Relaxed surfaces of TiSn3 (P42/mnm)

Miller indices refer to the conventional cell with roughly a = 7.1 Å, c = 7.9 Å. A slab's termination, or an adsorbate's site, needn't be the most stable one. Unless it was free, the lattice is the bulk crystal's, which may come from another functional.

A (111) slab (24 Sn and 8 Ti atoms), relaxed in RPBE with the first 10 atoms held:
32
Lattice="10.1909 0 0 5.0954 9.5462 0 0 0 23.3177" pbc="T T F"
Ti 10.191 4.866 10.455
Sn 1.749 2.456 10.617
Sn 8.442 2.456 10.617
Sn 5.095 6.802 11.292
Sn 7.643 8.88 11.659
Sn 12.739 8.88 11.659
Sn 5.095 1.411 12.025
Sn 8.442 5.758 12.701
Sn 11.94 5.758 12.701
Ti 10.191 3.347 12.862
Sn 1.523 1.821 7.688
Sn 8.675 1.811 7.687
Ti 5.099 6.082 8.649
Sn 6.824 8.299 8.567
Sn 13.56 8.293 8.567
Sn 5.102 3.212 8.95
Sn 12.691 5.245 9.191
Sn 7.697 5.25 9.189
Ti 3.616 0.695 9.489
Ti 6.581 0.692 9.482
Sn 10.19 7.653 9.665
Sn 10.19 0.561 13.653
Ti 6.581 7.521 13.836
Ti 13.807 7.518 13.829
Sn 2.5 2.968 14.126
Sn 7.697 2.963 14.128
Sn 5.102 5.001 14.367
Ti 5.099 2.131 14.669
Sn 8.465 9.466 14.75
Sn 11.919 9.461 14.751
Sn 8.675 6.402 15.63
Sn 11.714 6.392 15.63
